Relaxed structures from a DFT study of a 5-layer stack of MoS2 in AbA BcB CbC BcB CaC stacking; sites lettered from the bottom, anions in capitals

They can include metastable forms, forms that only their symmetry keeps from distorting, and reference structures, such as a clean host or a free molecule. Many lattices were held, and may come from another functional.

A free-standing sheet (5 Mo and 10 S atoms), relaxed in r2SCAN+rVV10:
15
Lattice="2.7463 -1.5856 0 2.7463 1.5856 0 0 0 43" pbc="T T F"
S 0 0 7.5
Mo 1.831 0 9.058
S 0 0 10.617
S 1.831 0 13.714
Mo 3.662 0 15.272
S 1.831 0 16.831
S 3.662 0 19.941
Mo 1.831 0 21.499
S 3.662 0 23.058
S 1.831 0 26.168
Mo 3.662 0 27.727
S 1.831 0 29.285
S 3.662 0 32.384
Mo 0 0 33.942
S 3.662 0 35.501

A free-standing sheet (5 Mo and 10 S atoms), relaxed in rev-vdW-DF2:
15
Lattice="2.7394 -1.5816 0 2.7394 1.5816 0 0 0 43" pbc="T T F"
S 0 0 7.581
Mo 1.826 0 9.152
S 0 0 10.725
S 1.826 0 13.742
Mo 3.653 0 15.313
S 1.826 0 16.886
S 3.653 0 19.927
Mo 1.826 0 21.5
S 3.653 0 23.072
S 1.826 0 26.113
Mo 3.653 0 27.686
S 1.826 0 29.258
S 3.653 0 32.277
Mo 0 0 33.848
S 3.653 0 35.42

A free-standing sheet (5 Mo and 10 S atoms), relaxed in optB86b-vdW:
15
Lattice="2.7376 -1.5805 0 2.7376 1.5805 0 0 0 43" pbc="T T F"
S 0 0 7.541
Mo 1.825 0 9.112
S 0 0 10.685
S 1.825 0 13.723
Mo 3.65 0 15.295
S 1.825 0 16.868
S 3.65 0 19.926
Mo 1.825 0 21.499
S 3.65 0 23.072
S 1.825 0 26.132
Mo 3.65 0 27.704
S 1.825 0 29.277
S 3.65 0 32.316
Mo 0 0 33.888
S 3.65 0 35.46

A free-standing sheet (5 Mo and 10 S atoms), relaxed in LDA:
15
Lattice="2.7023 -1.5602 0 2.7023 1.5602 0 0 0 43" pbc="T T F"
S 0 0 7.886
Mo 1.802 0 9.442
S 0 0 11.001
S 1.802 0 13.895
Mo 3.603 0 15.452
S 1.802 0 17.012
S 3.603 0 19.94
Mo 1.802 0 21.499
S 3.603 0 23.058
S 1.802 0 25.987
Mo 3.603 0 27.546
S 1.802 0 29.105
S 3.603 0 32.001
Mo 0 0 33.559
S 3.603 0 35.116
